Relaxed crystal structures

Ni3Ge (Fm-3m), relaxed in r2SCAN:
{"group": "Fm-3m", "cell": {"a": 5.617}, "sites": [["Ge", "4a", 0, 0, 0], ["Ni", "4b", 0.5, 0.5, 0.5], ["Ni", "8c", 0.25, 0.25, 0.25]]}
